Relaxed structures: I41/amd TbAsO4(110) on P42/mnm SnO2(100)

1 cell of TbAsO4(110) on 2 of SnO2(100), with [1-11] along [01-1]; the film is strained by +1.4% and −4.9% in the plane and +2.7% along its normal. The learned potential PET-MAD placed the film on the substrate, for up to three pairs of terminations. DFT then relaxed up to 6 Å on each side of the interface, with the rest of the substrate held and the rest of the film rigid, and the same atoms of each slab alone.

The interface (8 As, 64 O, 16 Sn and 8 Tb atoms), relaxed in r2SCAN+rVV10:
96
Lattice="3.2048 4.7519 0 -3.2048 4.7519 0 0 0 53.76" pbc="T T F"
O -0.001 1.725 7.355
O -0.001 6.477 7.355
Sn -1.604 7.073 8.389
Sn 1.601 7.073 8.389
O 0 3.425 9.248
O 0 8.177 9.248
O -1.604 5.725 9.906
O 1.601 5.725 9.906
Sn -0.001 0.005 10.791
Sn -0.001 4.757 10.791
O -1.604 3.822 11.698
O 1.601 3.822 11.698
O 0 1.451 12.25
O 0 6.203 12.25
Sn -1.602 2.376 13.163
Sn 1.602 2.376 13.163
O 0 3.3 14.086
O 0 8.052 14.086
O -1.602 5.676 14.615
O 1.602 5.676 14.615
Sn 0 0 15.539
Sn 0 4.752 15.539
O -1.602 3.828 16.462
O 1.602 3.828 16.462
O 0 1.452 16.991
O 0 6.204 16.991
Sn -1.602 2.376 17.915
Sn 1.602 2.376 17.915
O 0 3.3 18.838
O 0 8.052 18.838
O -1.602 5.676 19.367
O 1.602 5.676 19.367
Sn 0 0 20.291
Sn 0 4.752 20.291
O -1.598 3.85 21.225
O 1.598 3.848 21.241
O -0.008 1.467 21.727
O 0.009 6.261 21.673
Sn 1.599 7.124 22.648
Sn -1.597 7.11 22.655
O 0.009 8.018 23.605
O -0.009 3.225 23.666
O -1.555 5.555 23.951
O 1.511 5.677 24.1
Sn 3.138 4.814 24.894
Sn -0.066 4.632 25.203
O 1.704 3.876 25.975
O -1.894 4.92 26.317
O -0.523 2.727 26.391
O 0.29 6.155 26.618
Tb -1.708 6.931 27.53
As 1.508 6.948 27.507
O 0.444 7.868 28.425
O -0.632 1.311 28.464
O 0.973 3.7 29.164
O -1.205 5.518 29.27
As -0.104 4.574 30.125
Tb -0.098 9.321 30.114
O -1.202 3.653 31.015
O 1.016 5.433 31.047
O 0.418 1.267 31.793
O -0.619 7.838 31.769
As -1.701 6.939 32.699
Tb 1.504 6.937 32.688
O 0.353 3.007 33.633
O -0.551 6.119 33.635
O -2.153 3.742 34.298
O 1.957 5.383 34.299
Tb -0.098 4.563 35.245
As -0.099 9.312 35.233
O 2.045 3.622 36.154
O -2.246 5.502 36.154
O -0.642 3.129 36.911
O 0.446 5.999 36.908
Tb -1.701 6.937 37.819
As 1.504 6.939 37.83
O -0.551 1.367 38.766
O 0.353 7.759 38.764
O 1.052 3.742 39.429
O -1.248 5.383 39.43
As -0.099 4.56 40.364
Tb -0.098 9.315 40.376
O -1.186 3.658 41.285
O 0.985 5.466 41.285
O 0.401 1.293 42.019
O -0.599 7.833 42.02
As -1.702 6.939 42.919
Tb 1.503 6.938 42.949
O 0.403 3.103 43.814
O -0.602 6.022 43.814
O -2.244 3.595 44.628
O 2.045 5.534 44.632
Tb -0.098 4.564 45.389
As -0.099 9.315 45.601
O 1.856 3.802 46.436
O -2.054 5.323 46.437

The strained slab of I41/amd TbAsO4(110) alone (8 As, 32 O and 8 Tb atoms), relaxed in r2SCAN+rVV10:
48
Lattice="3.2048 4.7519 0 -3.2048 4.7519 0 0 0 33.6" pbc="T T F"
O -0.454 2.959 6.876
O 0.266 6.181 6.875
As 1.508 6.945 7.716
Tb -1.697 6.945 7.901
O -0.641 1.22 8.681
O 0.453 7.917 8.683
O 1.011 3.651 9.502
O -1.199 5.485 9.5
As -0.095 4.568 10.392
Tb -0.094 9.321 10.374
O -1.193 3.672 11.294
O 1.004 5.466 11.293
O 0.426 1.283 12.05
O -0.614 7.855 12.051
As -1.697 6.945 12.967
Tb 1.508 6.943 12.956
O 0.357 3.013 13.902
O -0.547 6.125 13.903
O -2.149 3.748 14.566
O 1.961 5.389 14.567
Tb -0.095 4.569 15.513
As -0.095 9.319 15.501
O 2.049 3.629 16.422
O -2.243 5.509 16.422
O -0.638 3.136 17.18
O 0.449 6.005 17.176
Tb -1.697 6.943 18.087
As 1.508 6.945 18.099
O -0.547 1.373 19.034
O 0.357 7.765 19.033
O 1.056 3.748 19.697
O -1.244 5.389 19.698
As -0.095 4.567 20.632
Tb -0.095 9.321 20.644
O -1.182 3.664 21.553
O 0.989 5.473 21.553
O 0.405 1.3 22.287
O -0.595 7.839 22.288
As -1.698 6.946 23.188
Tb 1.507 6.945 23.217
O 0.407 3.11 24.083
O -0.598 6.028 24.082
O -2.24 3.602 24.896
O 2.049 5.54 24.9
Tb -0.094 4.571 25.657
As -0.095 9.322 25.869
O 1.86 3.808 26.704
O -2.05 5.33 26.706
